Relaxed structures: I4/mcm Ta2B(101) on P42/mnm ZnSb2O6(100)

4 cells of Ta2B(101) on 2 of ZnSb2O6(100), with [1-1-1] along [010]; the film is strained by +1.6% and −1.8% in the plane and +0.1% along its normal. The learned potential PET-MAD placed the film on the substrate, for up to three pairs of terminations. DFT then relaxed up to 6 Å on each side of the interface, with the rest of the substrate held and the rest of the film rigid, and the same atoms of each slab alone.

The interface (28 B, 96 O, 32 Sb, 56 Ta and 16 Zn atoms), relaxed in r2SCAN+rVV10:
228
Lattice="4.6675 0 0 0 18.598 0 0 0 44.8" pbc="T T F"
O 2.943 2.947 6.51
O 2.948 6.352 6.511
O 2.943 12.246 6.51
O 2.948 15.651 6.511
O 3.112 0 6.672
O 3.112 9.299 6.672
Zn 2.572 4.65 7.349
Zn 2.572 13.949 7.349
Sb 2.387 1.566 7.659
Sb 2.388 7.731 7.659
Sb 2.387 10.865 7.659
Sb 2.388 17.03 7.659
O 1.287 0 8.374
O 1.287 9.299 8.374
O 1.242 3.003 8.453
O 1.242 6.295 8.451
O 1.242 12.302 8.453
O 1.242 15.594 8.451
O 3.666 1.577 9.123
O 3.711 4.65 9.077
O 3.665 7.724 9.124
O 3.666 10.876 9.123
O 3.711 13.949 9.077
O 3.665 17.023 9.124
Zn 0.031 0.002 10.011
Sb 4.65 3.098 9.958
Sb 4.65 6.203 9.957
Zn 0.031 9.3 10.011
Sb 4.65 12.397 9.958
Sb 4.65 15.502 9.957
O 0.886 4.651 10.829
O 0.886 13.95 10.829
O 0.945 1.612 10.88
O 0.945 7.689 10.88
O 0.945 10.911 10.88
O 0.945 16.988 10.88
O 3.228 0.001 11.435
O 3.271 3.051 11.392
O 3.272 6.248 11.393
O 3.228 9.3 11.435
O 3.271 12.35 11.392
O 3.272 15.547 11.393
Sb 2.334 1.559 12.31
Zn 2.334 4.65 12.31
Sb 2.334 7.74 12.31
Sb 2.334 10.858 12.31
Zn 2.334 13.948 12.31
Sb 2.334 17.039 12.31
O 1.449 0 13.194
O 1.404 3.04 13.24
O 1.404 6.259 13.24
O 1.449 9.299 13.194
O 1.404 12.339 13.24
O 1.404 15.558 13.24
O 3.737 1.609 13.714
O 3.737 7.689 13.714
O 3.737 10.909 13.714
O 3.737 16.988 13.714
O 3.783 4.65 13.759
O 3.783 13.948 13.759
Zn 0 0 14.644
Sb 0 3.091 14.644
Sb 0 6.208 14.644
Zn 0 9.299 14.644
Sb 0 12.39 14.644
Sb 0 15.507 14.644
O 0.885 4.65 15.528
O 0.885 13.948 15.528
O 0.93 1.609 15.574
O 0.93 7.689 15.574
O 0.93 10.909 15.574
O 0.93 16.988 15.574
O 3.264 3.04 16.047
O 3.264 6.259 16.047
O 3.264 12.339 16.047
O 3.264 15.558 16.047
O 3.218 0 16.093
O 3.218 9.299 16.093
Sb 2.334 1.559 16.977
Zn 2.334 4.65 16.977
Sb 2.334 7.74 16.977
Sb 2.334 10.858 16.977
Zn 2.334 13.948 16.977
Sb 2.334 17.039 16.977
O 1.449 0 17.862
O 1.404 3.04 17.907
O 1.404 6.259 17.907
O 1.449 9.299 17.862
O 1.404 12.339 17.907
O 1.404 15.558 17.907
O 3.737 1.609 18.381
O 3.783 4.65 18.427
O 3.737 7.689 18.381
O 3.737 10.909 18.381
O 3.783 13.948 18.427
O 3.737 16.988 18.381
Zn 0 0 19.311
Sb 0 3.091 19.311
Sb 0 6.208 19.311
Zn 0 9.299 19.311
Sb 0 12.39 19.311
Sb 0 15.507 19.311
O 0.886 4.652 20.206
O 0.859 13.947 20.245
O 0.92 1.607 20.258
O 0.933 7.676 20.267
O 0.908 10.914 20.286
O 0.887 16.987 20.294
O 3.193 0.035 20.748
O 3.213 9.283 20.73
O 3.25 12.345 20.742
O 3.203 15.545 20.681
O 3.301 3.04 20.762
O 3.308 6.25 20.768
Sb 2.326 1.568 21.644
Zn 2.331 4.64 21.604
Sb 2.368 7.744 21.629
Sb 2.342 10.845 21.643
Sb 2.336 17.049 21.631
Zn 2.309 13.953 21.657
O 1.479 9.268 22.533
O 1.475 0.014 22.589
O 1.403 3.035 22.565
O 1.474 6.284 22.627
O 1.465 12.271 22.746
O 1.517 15.617 22.773
O 3.85 17.044 22.862
O 3.779 10.767 22.989
O 3.895 13.976 22.979
O 3.818 4.672 23.063
O 3.649 1.636 23.211
O 3.751 7.732 23.178
Zn 4.58 0 23.847
Sb 0.016 3.121 24.033
Sb 0.014 6.189 23.962
Zn 0.137 9.272 23.958
Sb 4.547 12.386 23.958
Sb 4.612 15.522 24.004
O 1.054 13.922 25.027
O 0.925 10.526 25.308
O 1.067 0.814 25.435
O 1.444 8.2 25.364
O 3.694 17.869 25.492
O 2.75 3.699 25.553
Ta 2.01 2.122 26.489
Ta 0.839 6.805 26.591
Ta 4.345 11.37 26.598
Ta 3.277 16.28 26.552
Ta 2.001 9.554 26.838
Ta 1.001 14.257 26.987
Ta 4.444 0.354 27.071
Ta 3.186 4.939 27.078
B 3.328 7.289 27.236
B 1.116 16.562 27.226
B 4.589 2.651 27.32
B 2.199 11.942 27.258
Ta 4.425 8.987 28.413
Ta 3.296 13.64 28.411
Ta 0.922 4.363 28.468
Ta 2.088 18.282 28.499
B 2.013 15.807 28.636
B 0.865 1.871 28.677
B 4.287 6.519 28.651
B 3.123 11.162 28.656
Ta 3.222 2.417 29.098
Ta 2.008 7.067 29.082
Ta 0.85 11.725 29.064
Ta 4.392 16.372 29.056
Ta 4.482 0.245 30.29
Ta 3.307 4.899 30.284
Ta 2.119 9.546 30.274
Ta 0.99 14.196 30.275
B 2.183 0.803 30.697
B 1.002 5.463 30.684
B 4.487 10.113 30.652
B 3.346 14.758 30.659
Ta 0.972 3.012 30.915
Ta 4.46 7.663 30.9
Ta 3.302 12.319 30.901
Ta 2.145 16.95 30.907
Ta 3.328 2.389 32.152
Ta 2.161 7.038 32.152
Ta 0.994 11.687 32.152
Ta 4.495 16.337 32.152
B 2.165 4.556 32.458
B 0.999 9.205 32.458
B 4.499 13.855 32.458
B 3.332 18.504 32.458
Ta 1.003 0.523 32.772
Ta 4.504 5.172 32.772
Ta 3.337 9.822 32.772
Ta 2.17 14.471 32.772
Ta 0.998 2.981 34.02
Ta 4.499 7.63 34.02
Ta 3.332 12.28 34.02
Ta 2.165 16.929 34.02
B 3.283 3.659 34.201
B 2.116 8.309 34.201
B 0.949 12.958 34.201
B 4.449 17.608 34.201
Ta 3.372 1.161 34.639
Ta 2.205 5.811 34.639
Ta 1.038 10.46 34.639
Ta 4.538 15.11 34.639
Ta 1.067 0.38 35.84
Ta 4.567 5.029 35.84
Ta 3.4 9.679 35.84
Ta 2.233 14.328 35.84
B 0.019 2.511 36.295
B 3.52 7.161 36.295
B 2.353 11.81 36.295
B 1.186 16.46 36.295
Ta 2.303 3.282 36.493
Ta 1.136 7.932 36.493
Ta 4.637 12.581 36.493
Ta 3.47 17.231 36.493
Ta 3.434 1.132 37.751
B 0.998 1.717 37.796
Ta 2.268 5.781 37.751
B 4.498 6.367 37.796
Ta 1.101 10.431 37.751
B 3.331 11.016 37.796
Ta 4.601 15.08 37.751
B 2.164 15.666 37.796
Ta 4.632 3.878 38.243
Ta 3.465 8.528 38.243
Ta 2.298 13.177 38.243
Ta 1.131 17.827 38.243

The strained slab of I4/mcm Ta2B(101) alone (28 B and 56 Ta atoms), relaxed in r2SCAN+rVV10:
84
Lattice="4.6675 0 0 0 18.598 0 0 0 25.6" pbc="T T F"
Ta 2.144 2.098 7.013
Ta 0.977 6.748 7.013
Ta 4.478 11.397 7.013
Ta 3.311 16.047 7.013
Ta 4.494 0.285 7.53
B 4.546 2.611 7.49
Ta 3.327 4.935 7.531
B 3.379 7.261 7.49
Ta 2.16 9.584 7.53
B 2.212 11.91 7.49
Ta 0.993 14.234 7.53
B 1.046 16.56 7.49
Ta 0.985 4.302 8.761
Ta 4.486 8.951 8.761
Ta 3.319 13.601 8.761
Ta 2.152 18.25 8.761
B 0.853 1.859 8.98
B 4.354 6.508 8.98
B 3.187 11.158 8.98
B 2.02 15.808 8.979
Ta 3.245 2.367 9.438
Ta 2.079 7.017 9.437
Ta 0.912 11.666 9.437
Ta 4.412 16.316 9.438
Ta 4.536 0.206 10.61
Ta 3.369 4.855 10.61
Ta 2.203 9.505 10.61
Ta 1.036 14.154 10.61
B 2.221 0.759 11.017
B 1.054 5.409 11.017
B 4.555 10.058 11.017
B 3.388 14.707 11.018
Ta 1.022 2.956 11.249
Ta 4.522 7.605 11.249
Ta 3.356 12.255 11.249
Ta 2.189 16.904 11.249
Ta 3.382 2.335 12.499
Ta 2.215 6.985 12.499
Ta 1.048 11.634 12.499
Ta 4.549 16.284 12.499
B 2.22 4.502 12.805
B 1.053 9.152 12.805
B 4.554 13.802 12.805
B 3.387 18.451 12.805
Ta 1.058 0.47 13.118
Ta 4.559 5.119 13.118
Ta 3.392 9.769 13.118
Ta 2.225 14.418 13.118
Ta 1.053 2.928 14.367
Ta 4.553 7.577 14.367
Ta 3.387 12.227 14.367
Ta 2.22 16.876 14.367
B 3.337 3.606 14.547
B 2.17 8.256 14.547
B 1.003 12.905 14.547
B 4.504 17.555 14.547
Ta 3.426 1.108 14.985
Ta 2.259 5.758 14.985
Ta 1.092 10.407 14.985
Ta 4.593 15.057 14.985
Ta 1.121 0.327 16.186
Ta 4.622 4.976 16.186
Ta 3.455 9.626 16.186
Ta 2.288 14.275 16.186
B 0.074 2.458 16.642
B 3.574 7.108 16.642
B 2.407 11.757 16.642
B 1.24 16.407 16.642
Ta 2.357 3.229 16.84
Ta 1.19 7.879 16.84
Ta 0.024 12.528 16.84
Ta 3.524 17.178 16.84
Ta 3.489 1.079 18.098
B 1.052 1.664 18.143
Ta 2.322 5.728 18.098
B 4.553 6.314 18.143
Ta 1.155 10.377 18.098
B 3.386 10.963 18.143
Ta 4.656 15.027 18.098
B 2.219 15.613 18.143
Ta 0.018 3.825 18.59
Ta 3.519 8.475 18.59
Ta 2.352 13.124 18.59
Ta 1.185 17.774 18.59
